Relaxed structures from a DFT study of a Si dangling bond (backed by three O) near the interface of SiO2 on Si(110)

They can include metastable forms and reference structures, such as a clean host or a free molecule. Learned potentials proposed many of the starting structures, and made any amorphous part.

A reaction's end (FH6O73Si152, net moment 1 μB), relaxed in r2SCAN:
232
Lattice="10.8886 0 0 0 11.5491 0 -0.1241 0.8352 31.0585" pbc="T T T"
Si 1.517 4.127 0.529
Si 1.495 0.329 0.618
Si 7.981 6.122 0.643
Si 7.946 2.18 0.652
Si 2.886 6.067 0.671
Si 1.46 7.916 0.689
Si 2.736 9.892 0.711
Si 6.639 0.233 0.827
Si 2.884 2.223 0.782
Si 6.697 4.164 0.846
Si 8.078 9.943 0.812
Si 6.694 8.059 0.878
Si 9.517 2.221 2.45
Si 0.037 4.142 2.438
Si 0.018 0.313 2.502
Si 9.529 6.064 2.458
Si 0.003 7.982 2.556
Si 9.545 9.929 2.629
Si 4.084 6.051 2.693
Si 4 9.903 2.7
Si 5.353 0.268 2.758
Si 4.054 2.225 2.791
Si 5.416 4.134 2.778
Si 5.383 8.01 2.786
Si 1.301 0.298 4.512
Si 8.191 2.211 4.458
Si 1.295 4.143 4.477
Si 8.192 6.058 4.461
Si 1.306 7.98 4.534
Si 6.82 0.287 4.576
Si 2.644 2.222 4.624
Si 6.841 4.135 4.6
Si 2.662 6.058 4.552
Si 6.832 7.985 4.606
Si 2.642 9.914 4.585
Si 8.182 9.915 4.562
Si 9.504 2.207 6.423
Si 10.853 4.138 6.426
Si 9.5 6.062 6.431
Si 5.428 0.289 6.48
Si 10.859 0.287 6.458
Si 4.061 2.216 6.499
Si 5.436 4.135 6.491
Si 4.061 6.055 6.458
Si 5.427 7.981 6.496
Si 10.859 7.98 6.473
Si 4.059 9.91 6.474
Si 9.509 9.909 6.493
Si 1.346 0.282 8.38
Si 6.775 0.282 8.405
Si 2.702 2.21 8.411
Si 8.136 2.207 8.354
Si 1.338 4.133 8.356
Si 6.778 4.133 8.413
Si 2.706 6.054 8.383
Si 8.134 6.06 8.362
Si 1.346 7.979 8.391
Si 6.772 7.981 8.424
Si 2.708 9.905 8.407
Si 8.134 9.905 8.404
Si -0.023 0.276 10.302
Si 5.414 0.278 10.327
Si 4.054 2.204 10.334
Si 9.503 2.201 10.274
Si -0.03 4.132 10.279
Si 5.416 4.13 10.332
Si 4.058 6.055 10.313
Si 9.501 6.059 10.283
Si -0.017 7.978 10.318
Si 4.056 9.901 10.344
Si 9.508 9.899 10.314
Si 5.418 7.98 10.351
Si 2.676 2.2 12.24
Si 8.138 2.196 12.196
Si 1.327 4.134 12.209
Si 6.785 4.128 12.244
Si 2.694 6.055 12.228
Si 8.144 6.056 12.212
Si 8.155 9.898 12.24
Si 1.327 11.817 12.239
Si 6.785 11.812 12.237
Si 1.331 7.978 12.261
Si 6.783 7.985 12.277
Si 2.695 9.901 12.274
Si 4.065 2.181 14.134
Si 9.515 2.19 14.095
Si -0.032 4.121 14.13
Si 4.078 6.067 14.133
Si 9.495 6.058 14.134
Si 5.406 4.111 14.157
Si -0.026 7.975 14.198
Si 5.412 7.993 14.207
Si 4.033 9.902 14.227
Si 9.494 9.89 14.178
Si -0.027 11.814 14.168
Si 5.414 11.82 14.154
Si 8.203 2.195 16.022
Si 1.451 4.099 15.961
Si 8.065 6.047 16.001
Si 2.706 6.06 16.025
Si 2.765 2.159 16.077
Si 6.776 4.09 16.066
Si 8.073 9.903 16.062
Si 1.319 11.842 16.11
Si 6.776 11.851 16.069
Si 1.292 7.963 16.165
Si 6.7 7.986 16.188
Si 2.664 9.893 16.182
Si 9.49 5.927 17.826
Si 9.627 2.315 17.919
Si 0.164 4.183 17.862
Si 4.111 2.175 18.025
Si 5.443 4.105 18.023
Si 4.018 5.982 17.961
Si 10.67 7.952 18.016
Si 9.407 9.954 17.97
Si -0.055 11.81 18.044
Si 5.451 11.79 18.017
Si 5.276 7.933 18.145
Si 3.982 9.97 18.17
O 8.556 2.734 19.107
H 3.203 2.183 19.212
O 8.592 5.49 19.151
O 0.991 4.328 19.298
O 3.067 5.963 19.303
O 6.417 11.691 19.349
O 6.356 4.13 19.406
O 8.53 10.086 19.367
O 0.851 11.602 19.405
O 6.098 7.647 19.564
O 3.121 10.278 19.557
Si 7.944 4.11 19.712
Si 1.892 5.332 20.206
Si 0.267 7.915 20.301
Si 7.416 10.824 20.274
Si 1.755 10.654 20.365
O 1.016 6.554 20.797
O 1.047 9.259 20.766
H 9.828 7.939 20.942
Si 6.108 8.139 21.099
O 6.646 9.667 21.104
O 8.298 4.042 21.263
O 8.059 11.855 21.338
O 2.517 4.516 21.438
O 1.936 11.455 21.746
O 4.624 8.159 21.764
O 6.988 7.137 22.043
O 4.963 3.94 22.337
O 3.073 2.101 22.355
Si 3.36 3.684 22.506
Si 8.745 4.542 22.712
Si 7.695 0.785 22.841
O 9.206 6.101 22.752
O 6.582 1.949 22.862
Si 2.088 0.97 22.951
Si 8.12 7.212 23.219
O 9.991 3.685 23.25
Si 6.08 3.389 23.387
Si 4.46 8.296 23.372
O 8.451 8.802 23.356
O 0.719 1.658 23.481
O 9.037 1.254 23.579
O 7.387 4.328 23.59
O 7.071 11.098 23.643
O 3.245 9.269 23.753
Si 10.213 2.263 23.992
O 2.933 4.066 24.03
O 4.112 6.834 23.995
O 5.858 8.849 23.985
Si 7.28 9.607 24.18
O 2.733 11.772 24.236
H 0.422 9.2 24.573
O 0.831 10.067 24.609
Si 2.431 10.262 24.745
O 5.332 3.327 24.828
O 7.848 6.814 24.791
Si 3.869 3.809 25.337
Si 3.603 6.695 25.532
O 10.085 2.525 25.599
O 2 6.963 25.618
O 7.687 9.666 25.745
O 10.291 7.179 25.904
O 9.065 4.897 26.139
O 3.969 5.232 26.113
Si 8.811 6.498 26.058
O 3.199 2.7 26.283
O 2.912 10.033 26.279
O 4.381 7.834 26.359
F 5.864 1.486 26.711
Si 0.808 7.035 26.705
Si 6.928 10.766 26.717
H 6.663 1.986 26.754
Si 9.439 3.452 26.753
O 5.4 10.261 26.834
Si 4.144 9.295 27.023
O 8.063 2.829 27.421
O 8.13 7.075 27.403
O 1.366 1.301 27.592
O 0.836 5.734 27.638
Si 2.634 2.291 27.727
O 1.065 8.28 27.689
O 10.425 3.578 28.033
O 7.494 10.713 28.25
O 9.858 11.983 28.355
O 2.141 3.63 28.504
O 9.737 9.377 28.514
O 3.751 1.541 28.628
Si 0.762 4.464 28.61
O 3.938 8.961 28.598
Si 7.468 3.418 28.84
O 7.488 5.009 28.752
Si 7.452 6.611 28.788
Si 0.537 12.105 28.757
O 5.927 7.153 28.874
Si 0.413 9.159 28.859
O 1.139 10.607 28.926
Si 8.953 10.739 28.9
O 5.928 2.984 28.957
Si 4.781 8.028 29.622
Si 4.802 2.111 29.709
O 8.34 2.921 30.117
O 8.317 7.071 30.093
O 0.653 1.319 30.185
O 0.542 4.896 30.154
O 0.53 8.491 30.322
O 3.751 7.043 30.401
O 5.545 0.934 30.535
O 8.874 10.849 30.506
H 3.554 10.731 30.627
O 3.988 3.06 30.733
O 5.526 9.012 30.662
H 5.607 5.058 30.779

A reaction's end (FH6O73Si152, net moment 1 μB), relaxed in r2SCAN:
232
Lattice="10.8886 0 0 0 11.5491 0 -0.1241 0.8352 31.0585" pbc="T T T"
Si 1.53 4.138 0.547
Si 1.51 0.341 0.617
Si 7.948 2.179 0.689
Si 2.885 6.078 0.695
Si 7.99 6.104 0.652
Si 1.462 7.93 0.696
Si 2.748 9.901 0.717
Si 6.649 0.228 0.847
Si 2.906 2.234 0.769
Si 8.091 9.943 0.838
Si 6.699 4.161 0.872
Si 6.713 8.055 0.874
Si 0.051 4.148 2.447
Si 0.038 0.322 2.502
Si 9.535 2.226 2.465
Si 9.543 6.071 2.462
Si 0.015 7.989 2.563
Si 9.562 9.938 2.644
Si 4.088 6.068 2.709
Si 4.012 9.912 2.705
Si 5.363 0.277 2.77
Si 4.06 2.232 2.788
Si 5.41 4.143 2.793
Si 5.401 8.019 2.783
Si 1.314 0.305 4.515
Si 8.195 2.216 4.463
Si 1.307 4.15 4.485
Si 8.198 6.064 4.461
Si 1.314 7.988 4.543
Si 6.829 0.295 4.587
Si 2.651 2.228 4.622
Si 6.851 4.143 4.608
Si 2.666 6.067 4.566
Si 6.842 7.993 4.61
Si 2.65 9.918 4.589
Si 8.188 9.922 4.568
Si 9.507 2.211 6.428
Si 10.856 4.138 6.428
Si 9.503 6.064 6.433
Si 5.427 0.283 6.486
Si 10.861 0.286 6.457
Si 4.063 2.215 6.502
Si 5.437 4.131 6.493
Si 4.063 6.053 6.47
Si 5.429 7.976 6.496
Si 10.86 7.981 6.476
Si 4.061 9.908 6.482
Si 9.511 9.913 6.5
Si 1.345 0.274 8.382
Si 6.775 0.276 8.41
Si 2.696 2.199 8.408
Si 8.131 2.197 8.354
Si 1.337 4.126 8.359
Si 6.779 4.126 8.414
Si 2.699 6.044 8.386
Si 8.128 6.051 8.356
Si 1.346 7.972 8.395
Si 6.772 7.975 8.425
Si 2.701 9.896 8.406
Si 8.128 9.897 8.403
Si 4.046 2.192 10.331
Si 9.494 2.188 10.276
Si -0.041 4.117 10.275
Si 5.407 4.114 10.326
Si 4.051 6.042 10.315
Si 9.493 6.047 10.278
Si -0.028 7.963 10.314
Si 5.407 7.966 10.345
Si 4.047 9.89 10.342
Si 9.499 9.886 10.313
Si -0.034 11.811 10.297
Si 5.404 11.814 10.322
Si 2.663 2.181 12.231
Si 8.125 2.177 12.193
Si 1.315 4.116 12.204
Si 6.774 4.11 12.238
Si 2.68 6.035 12.225
Si 8.129 6.037 12.201
Si 8.139 9.878 12.232
Si 1.316 11.801 12.234
Si 6.774 11.797 12.232
Si 1.32 7.96 12.256
Si 6.77 7.967 12.272
Si 2.68 9.881 12.267
Si 4.05 2.16 14.127
Si 9.5 2.17 14.098
Si -0.048 4.101 14.124
Si 5.391 4.089 14.148
Si 4.062 6.043 14.132
Si 9.479 6.037 14.122
Si 5.399 11.798 14.146
Si -0.043 7.953 14.188
Si 5.394 7.97 14.201
Si 4.018 9.882 14.22
Si 9.478 9.87 14.169
Si -0.044 11.792 14.162
Si 8.185 2.175 16.029
Si 1.434 4.081 15.959
Si 2.694 6.039 16.029
Si 8.052 6.028 15.99
Si 2.747 2.14 16.066
Si 6.761 4.071 16.058
Si 8.055 9.882 16.05
Si 1.302 11.825 16.104
Si 6.758 11.83 16.062
Si 1.282 7.944 16.153
Si 6.684 7.965 16.182
Si 2.648 9.875 16.172
Si 9.479 5.919 17.813
Si 9.61 2.308 17.927
Si 0.151 4.172 17.859
Si 9.396 9.944 17.949
Si 4.091 2.16 18.013
Si 5.43 4.087 18.011
Si 4.009 5.964 17.966
Si 10.662 7.946 18.003
Si -0.071 11.803 18.035
Si 5.428 11.777 18.004
Si 5.263 7.921 18.139
Si 3.962 9.952 18.16
O 8.574 5.495 19.144
H 3.19 2.167 19.208
O 8.574 2.735 19.152
O 0.972 4.321 19.308
O 3.077 5.931 19.329
O 6.398 11.694 19.345
O 6.345 4.11 19.402
O 8.519 10.074 19.356
O 0.825 11.59 19.414
O 6.089 7.664 19.575
O 3.093 10.244 19.558
Si 7.931 4.117 19.704
Si 1.877 5.323 20.207
Si 7.416 10.834 20.246
Si 0.253 7.909 20.285
Si 1.733 10.639 20.354
O 1.012 6.556 20.799
O 1.01 9.26 20.803
H 9.815 7.921 20.936
Si 6.104 8.175 21.094
O 6.658 9.695 21.122
O 8.255 4.104 21.273
O 8.081 11.874 21.302
O 2.475 4.51 21.467
O 1.929 11.446 21.746
O 4.625 8.207 21.777
O 6.974 7.194 22.078
O 3.097 2.102 22.376
O 4.946 3.99 22.368
Si 3.348 3.696 22.518
Si 8.72 4.596 22.71
Si 7.69 0.834 22.778
O 6.597 2.013 22.792
O 9.188 6.152 22.794
Si 2.089 0.974 22.932
O 9.971 3.726 23.236
Si 8.103 7.271 23.246
O 0.708 1.679 23.433
Si 6.08 3.419 23.382
Si 4.453 8.331 23.377
O 8.428 8.868 23.41
O 9.022 1.28 23.566
O 7.378 4.365 23.618
O 7.02 11.175 23.592
O 3.224 9.288 23.757
Si 10.209 2.292 23.934
H 0.408 9.581 23.926
O 4.136 6.863 24.002
O 5.829 8.919 24.029
O 2.936 4.058 24.057
Si 7.235 9.703 24.159
O 2.677 11.769 24.244
O 0.812 9.899 24.736
O 5.349 3.272 24.838
O 7.82 6.87 24.818
Si 2.393 10.254 24.754
Si 3.897 3.806 25.344
Si 3.621 6.702 25.532
O 10.104 2.544 25.564
O 2.018 6.942 25.622
O 7.633 9.896 25.73
O 10.285 7.157 25.898
O 9.018 4.906 26.133
O 4.024 5.239 26.101
Si 8.799 6.527 26.06
O 3.252 2.694 26.307
O 2.87 10.056 26.294
F 6.864 0.766 26.353
O 4.37 7.866 26.362
Si 9.532 3.509 26.703
Si 0.811 7.047 26.684
Si 6.83 10.764 26.813
O 5.317 10.32 26.894
H 7.653 2.029 26.979
Si 4.076 9.298 27.054
O 8.114 2.795 27.41
O 8.123 7.092 27.41
O 1.346 1.319 27.569
O 0.837 5.733 27.613
Si 2.63 2.284 27.729
O 1.055 8.278 27.686
O 10.417 3.609 28.032
O 7.502 10.771 28.259
O 9.848 12.001 28.344
O 2.14 3.63 28.49
O 9.723 9.387 28.507
O 3.733 1.495 28.62
Si 0.781 4.491 28.62
O 7.416 4.981 28.612
O 3.906 8.951 28.62
O 5.917 2.85 28.819
Si 7.422 6.595 28.775
Si 0.536 12.115 28.751
Si 7.4 3.426 28.878
O 5.905 7.149 28.85
Si 0.406 9.162 28.857
O 1.127 10.614 28.886
Si 8.968 10.753 28.921
Si 4.776 8.024 29.641
Si 4.787 2.066 29.706
O 8.308 2.953 30.105
O 8.303 6.982 30.077
O 0.662 1.327 30.171
O 0.554 4.915 30.153
O 0.525 8.512 30.32
O 3.764 7.036 30.422
O 5.561 0.924 30.533
O 8.88 10.869 30.511
O 5.56 9.017 30.633
H 3.557 10.732 30.624
O 4.006 3.07 30.688
H 5.657 5.031 30.756

A reaction's end (FH5O73Si152), relaxed in r2SCAN:
231
Lattice="10.8886 0 0 0 11.5491 0 -0.1241 0.8352 31.0585" pbc="T T T"
Si 1.526 4.094 0.536
Si 1.51 0.32 0.616
Si 7.932 2.164 0.631
Si 7.962 6.09 0.638
Si 2.866 6.044 0.686
Si 1.44 7.899 0.663
Si 2.729 9.87 0.702
Si 6.631 0.215 0.836
Si 2.914 2.202 0.771
Si 6.677 4.138 0.846
Si 8.07 9.933 0.804
Si 6.686 8.042 0.854
Si 9.506 2.201 2.435
Si 0.031 4.116 2.433
Si 9.522 6.043 2.447
Si 0.016 0.299 2.491
Si 0 7.959 2.545
Si 9.546 9.909 2.615
Si 4.071 6.045 2.702
Si 3.995 9.887 2.692
Si 5.348 0.252 2.764
Si 4.057 2.212 2.792
Si 5.405 4.124 2.78
Si 5.384 7.997 2.773
Si 8.186 2.197 4.45
Si 1.296 0.283 4.504
Si 1.289 4.128 4.472
Si 8.191 6.044 4.454
Si 1.3 7.966 4.528
Si 6.82 0.271 4.575
Si 2.638 2.208 4.617
Si 6.838 4.123 4.596
Si 2.655 6.045 4.559
Si 6.831 7.972 4.596
Si 2.638 9.899 4.578
Si 8.184 9.901 4.552
Si 9.5 2.197 6.417
Si 10.85 4.127 6.423
Si 9.498 6.051 6.425
Si 5.426 0.277 6.477
Si 10.857 0.276 6.453
Si 4.059 2.204 6.492
Si 5.434 4.124 6.488
Si 4.06 6.044 6.46
Si 5.427 7.97 6.489
Si 10.857 7.969 6.469
Si 4.057 9.899 6.468
Si 9.508 9.898 6.488
Si 1.345 0.273 8.375
Si 6.774 0.274 8.402
Si 2.702 2.201 8.406
Si 8.136 2.199 8.351
Si 1.337 4.124 8.352
Si 6.778 4.124 8.41
Si 2.706 6.046 8.385
Si 8.133 6.052 8.357
Si 1.346 7.97 8.387
Si 6.771 7.973 8.419
Si 2.707 9.897 8.403
Si 8.133 9.897 8.399
Si 4.055 2.198 10.33
Si 9.504 2.195 10.273
Si -0.028 4.127 10.276
Si 5.417 4.123 10.33
Si 4.059 6.049 10.314
Si 9.502 6.053 10.277
Si -0.016 7.972 10.315
Si 5.419 7.974 10.349
Si 4.057 9.896 10.34
Si 9.509 9.893 10.309
Si -0.022 11.82 10.3
Si 5.415 11.821 10.325
Si 2.679 2.197 12.237
Si 8.142 2.193 12.198
Si 1.329 4.13 12.206
Si 6.787 4.124 12.242
Si 2.697 6.051 12.23
Si 8.146 6.053 12.206
Si 8.158 9.894 12.236
Si 1.329 11.814 12.237
Si 6.788 11.809 12.234
Si 1.334 7.975 12.258
Si 6.785 7.982 12.276
Si 2.697 9.898 12.271
Si 4.068 2.18 14.131
Si 9.519 2.19 14.101
Si -0.028 4.121 14.129
Si 4.082 6.066 14.136
Si 9.499 6.058 14.125
Si 5.418 11.819 14.149
Si 5.411 4.111 14.157
Si -0.021 7.974 14.195
Si 5.416 7.992 14.211
Si 4.037 9.901 14.224
Si 9.498 9.889 14.173
Si -0.023 11.813 14.168
Si 8.207 2.197 16.031
Si 1.456 4.103 15.961
Si 8.071 6.049 15.992
Si 2.714 6.062 16.032
Si 2.769 2.161 16.074
Si 6.781 4.092 16.065
Si 8.078 9.903 16.057
Si 1.322 11.845 16.111
Si 6.781 11.851 16.062
Si 1.3 7.964 16.161
Si 6.704 7.986 16.194
Si 2.67 9.895 16.179
Si 9.499 5.936 17.813
Si 9.629 2.325 17.933
Si 0.169 4.188 17.861
Si 4.117 2.178 18.021
Si 5.451 4.108 18.023
Si 4.025 5.983 17.972
Si 10.681 7.958 18.011
Si 9.417 9.957 17.96
Si -0.051 11.818 18.048
Si 5.455 11.793 18.007
Si 5.282 7.935 18.16
Si 3.989 9.971 18.167
O 8.58 2.759 19.135
O 8.584 5.515 19.129
H 3.21 2.183 19.209
O 0.995 4.331 19.299
O 3.081 5.951 19.32
O 6.429 11.703 19.334
O 6.364 4.134 19.406
O 8.532 10.079 19.353
O 0.857 11.605 19.408
O 6.09 7.66 19.592
O 3.126 10.28 19.553
Si 7.952 4.14 19.716
Si 1.896 5.327 20.214
Si 0.274 7.917 20.3
Si 7.434 10.841 20.257
Si 1.763 10.656 20.364
O 1.022 6.556 20.797
O 1.055 9.262 20.766
H 9.836 7.943 20.942
Si 6.107 8.177 21.119
O 6.662 9.697 21.104
O 8.302 4.125 21.268
O 8.1 11.885 21.295
O 2.503 4.506 21.453
O 1.957 11.456 21.743
O 4.624 8.217 21.787
O 6.978 7.196 22.092
O 3.107 2.096 22.366
O 4.96 3.979 22.351
Si 3.366 3.685 22.516
Si 8.742 4.598 22.728
Si 7.712 0.833 22.787
O 6.621 2.015 22.779
O 9.196 6.16 22.803
Si 2.095 0.977 22.945
O 9.982 3.717 23.242
Si 8.101 7.262 23.278
O 0.722 1.688 23.429
Si 6.094 3.414 23.38
Si 4.441 8.332 23.393
O 8.417 8.857 23.445
O 9.045 1.271 23.559
O 7.38 4.377 23.598
O 7.023 11.157 23.55
O 3.196 9.27 23.768
Si 10.222 2.287 23.968
O 2.94 4.053 24.045
O 4.121 6.856 23.999
O 5.815 8.923 24.037
Si 7.226 9.71 24.181
O 2.699 11.774 24.251
H 0.368 9.217 24.622
O 0.787 10.08 24.628
O 5.35 3.281 24.821
O 7.823 6.842 24.84
Si 2.388 10.265 24.759
Si 3.9 3.792 25.336
Si 3.602 6.686 25.529
O 10.135 2.532 25.575
O 1.999 6.957 25.622
O 7.594 9.925 25.745
O 10.286 7.163 25.911
O 9.082 4.883 26.128
O 3.993 5.224 26.098
Si 8.81 6.476 26.076
F 6.604 0.742 26.223
O 3.264 2.672 26.292
O 2.874 10.025 26.293
O 4.361 7.83 26.37
Si 9.475 3.437 26.744
Si 0.807 7.034 26.709
Si 6.765 10.835 26.793
O 5.318 10.228 27.012
Si 4.057 9.252 27.078
O 8.145 2.804 27.42
O 8.133 7.045 27.426
O 1.385 1.302 27.574
Si 2.662 2.275 27.723
O 0.889 5.758 27.67
O 1.016 8.307 27.67
O 10.496 3.58 27.997
O 7.498 10.907 28.215
O 9.879 12.038 28.352
O 2.195 3.627 28.494
O 9.691 9.434 28.493
O 3.752 1.478 28.621
Si 0.812 4.459 28.604
O 3.827 8.868 28.636
O 7.388 4.957 28.718
Si 7.459 3.357 28.777
Si 7.416 6.555 28.783
Si 0.365 9.18 28.846
Si 0.556 12.124 28.75
O 5.934 2.85 28.864
O 5.904 7.14 28.859
O 1.122 10.613 28.92
Si 8.946 10.82 28.882
Si 4.752 7.981 29.636
Si 4.812 2.055 29.695
O 8.31 2.914 30.099
O 8.292 6.998 30.086
O 0.688 1.335 30.177
O 0.571 4.864 30.152
O 0.481 8.502 30.306
O 3.77 6.976 30.444
O 5.534 0.887 30.549
O 8.847 10.89 30.487
O 5.509 8.994 30.64
H 3.546 10.709 30.618
O 4.01 3.028 30.709
H 5.593 5.029 30.774

A reaction's end (FH6O73Si152, net moment 1 μB), relaxed in HSE06:
232
Lattice="10.8886 0 0 0 11.5491 0 -0.1241 0.8352 31.0585" pbc="T T T"
Si 1.521 4.125 0.547
Si 1.503 0.327 0.65
Si 7.947 2.185 0.683
Si 2.887 6.068 0.687
Si 7.978 6.124 0.66
Si 1.463 7.917 0.712
Si 2.74 9.89 0.746
Si 2.889 2.224 0.808
Si 8.065 9.95 0.827
Si 6.632 0.243 0.855
Si 6.699 4.167 0.874
Si 6.689 8.06 0.892
Si 0.017 0.314 2.522
Si 9.52 2.223 2.474
Si 0.036 4.144 2.451
Si 9.528 6.065 2.472
Si 0.001 7.982 2.572
Si 9.544 9.93 2.637
Si 4.085 6.052 2.709
Si 4.003 9.904 2.728
Si 5.351 0.271 2.785
Si 4.059 2.23 2.813
Si 5.417 4.138 2.802
Si 5.383 8.011 2.802
Si 1.302 0.299 4.526
Si 8.192 2.213 4.475
Si 1.294 4.145 4.486
Si 8.193 6.06 4.472
Si 1.305 7.981 4.546
Si 6.824 0.288 4.592
Si 2.642 2.225 4.637
Si 6.845 4.137 4.618
Si 2.66 6.06 4.562
Si 6.834 7.986 4.616
Si 2.64 9.915 4.604
Si 8.184 9.916 4.57
Si 9.506 2.209 6.434
Si 10.853 4.14 6.433
Si 9.502 6.064 6.438
Si 5.428 0.29 6.489
Si 10.858 0.288 6.466
Si 4.063 2.217 6.506
Si 5.435 4.137 6.5
Si 4.062 6.056 6.463
Si 5.428 7.982 6.502
Si 10.859 7.981 6.481
Si 4.062 9.911 6.485
Si 9.511 9.91 6.499
Si 1.348 0.282 8.383
Si 6.776 0.283 8.409
Si 2.703 2.211 8.413
Si 8.136 2.209 8.357
Si 1.341 4.134 8.357
Si 6.78 4.134 8.416
Si 2.707 6.056 8.386
Si 8.134 6.061 8.363
Si 1.349 7.98 8.393
Si 6.773 7.982 8.426
Si 2.709 9.906 8.412
Si 8.133 9.906 8.405
Si -0.023 0.277 10.299
Si 5.415 0.279 10.326
Si 4.057 2.205 10.331
Si 9.505 2.203 10.271
Si -0.029 4.134 10.275
Si 5.416 4.131 10.33
Si 4.06 6.056 10.311
Si 9.503 6.06 10.278
Si -0.017 7.979 10.315
Si 4.059 9.902 10.344
Si 9.51 9.9 10.311
Si 5.42 7.981 10.351
Si 2.675 2.2 12.23
Si 8.138 2.197 12.188
Si 1.329 4.135 12.2
Si 6.787 4.129 12.235
Si 2.695 6.056 12.221
Si 8.145 6.057 12.202
Si 8.157 9.898 12.233
Si 1.329 11.816 12.23
Si 6.788 11.812 12.231
Si 1.334 7.98 12.253
Si 6.786 7.986 12.271
Si 2.696 9.901 12.268
Si 4.068 2.181 14.117
Si 9.52 2.19 14.079
Si -0.03 4.123 14.117
Si 5.405 4.113 14.141
Si 4.08 6.069 14.122
Si 9.498 6.06 14.118
Si 5.415 11.82 14.143
Si -0.024 7.976 14.185
Si 5.415 7.994 14.198
Si 4.035 9.902 14.216
Si 9.496 9.89 14.167
Si -0.026 11.814 14.154
Si 1.459 4.099 15.94
Si 8.207 2.195 16.002
Si 6.783 4.089 16.038
Si 8.064 6.05 15.977
Si 2.708 6.062 16.012
Si 8.072 9.903 16.047
Si 2.771 2.158 16.055
Si 1.292 7.963 16.15
Si 1.325 11.843 16.088
Si 6.779 11.851 16.052
Si 6.699 7.987 16.179
Si 2.664 9.892 16.164
Si 0.17 4.187 17.836
Si 9.491 5.925 17.795
Si 9.636 2.318 17.891
Si 4.027 5.973 17.943
Si 4.122 2.174 17.996
Si 5.456 4.1 17.99
Si 10.66 7.954 17.991
Si 9.407 9.962 17.952
Si -0.049 11.814 18.017
Si 5.454 11.787 17.998
Si 5.269 7.933 18.137
Si 3.977 9.973 18.152
O 8.575 2.732 19.083
O 8.595 5.481 19.115
H 3.217 2.19 19.182
O 0.99 4.332 19.272
O 3.088 5.925 19.288
O 6.411 11.68 19.333
O 6.37 4.117 19.368
O 8.539 10.11 19.35
O 0.853 11.612 19.379
O 3.117 10.295 19.535
O 6.08 7.652 19.56
Si 7.955 4.104 19.68
Si 1.896 5.325 20.183
Si 0.272 7.915 20.271
Si 1.749 10.662 20.34
Si 7.417 10.827 20.26
O 1.047 9.263 20.721
O 1.035 6.563 20.756
H 9.843 7.931 20.929
Si 6.111 8.141 21.094
O 6.661 9.661 21.084
O 8.305 4.043 21.231
O 8.043 11.859 21.331
O 2.491 4.514 21.43
O 1.907 11.45 21.73
O 4.633 8.169 21.768
O 6.988 7.141 22.038
O 3.019 2.098 22.336
O 4.929 3.909 22.316
Si 3.327 3.672 22.494
Si 8.721 4.533 22.689
O 9.189 6.088 22.743
Si 7.673 0.773 22.836
Si 2.047 0.961 22.938
O 6.56 1.934 22.858
O 9.95 3.668 23.247
Si 8.115 7.202 23.22
Si 6.052 3.376 23.365
Si 4.466 8.301 23.374
O 8.454 8.788 23.357
O 0.677 1.64 23.474
O 7.35 4.327 23.542
O 9.004 1.241 23.591
O 7.056 11.077 23.625
O 3.271 9.295 23.752
Si 10.18 2.252 23.994
O 2.914 4.054 24.02
O 4.084 6.848 23.993
O 5.871 8.824 23.991
Si 7.284 9.596 24.175
O 2.705 11.777 24.223
H 0.462 9.163 24.559
O 0.848 10.036 24.619
Si 2.442 10.267 24.745
O 5.312 3.326 24.807
O 7.858 6.803 24.793
Si 3.856 3.808 25.323
Si 3.588 6.699 25.53
O 10.063 2.524 25.6
O 1.988 6.966 25.637
O 7.699 9.672 25.734
O 10.285 7.163 25.931
O 3.958 5.232 26.091
Si 8.805 6.489 26.071
O 9.05 4.889 26.152
O 3.197 2.705 26.284
O 2.938 10.046 26.274
O 4.37 7.829 26.36
F 5.918 1.512 26.705
Si 0.803 7.039 26.728
Si 6.938 10.767 26.703
H 6.718 1.999 26.794
Si 9.441 3.452 26.765
O 5.421 10.241 26.845
Si 4.155 9.29 27.025
O 8.117 7.063 27.413
O 8.08 2.83 27.46
O 1.389 1.301 27.624
Si 2.649 2.301 27.735
O 0.848 5.752 27.673
O 1.052 8.291 27.703
O 10.444 3.589 28.026
O 7.521 10.739 28.226
O 9.882 11.989 28.384
O 2.153 3.641 28.503
O 3.775 1.566 28.632
Si 0.775 4.469 28.621
O 3.951 8.954 28.599
O 9.741 9.389 28.552
O 7.495 5.008 28.779
Si 7.449 6.608 28.805
Si 0.559 12.104 28.786
Si 7.484 3.422 28.876
O 5.924 7.141 28.893
Si 0.416 9.166 28.883
Si 8.959 10.756 28.912
O 5.948 2.986 28.999
O 1.152 10.606 28.95
Si 4.782 8.025 29.634
Si 4.808 2.123 29.734
O 8.307 7.07 30.111
O 0.675 1.31 30.215
O 8.353 2.936 30.156
O 0.558 4.88 30.169
O 0.543 8.498 30.343
O 3.747 7.052 30.418
O 8.838 10.87 30.512
O 5.535 0.947 30.569
O 5.529 9.003 30.673
H 3.559 10.728 30.664
O 3.981 3.065 30.751
H 5.607 5.054 30.808
